Relaxed crystal structures

PaC (Fm-3m), relaxed in PBE:
{"group": "Fm-3m", "cell": {"a": 5.08}, "sites": [["Pa", "4a", 0, 0, 0], ["C", "4b", 0.5, 0.5, 0.5]]}
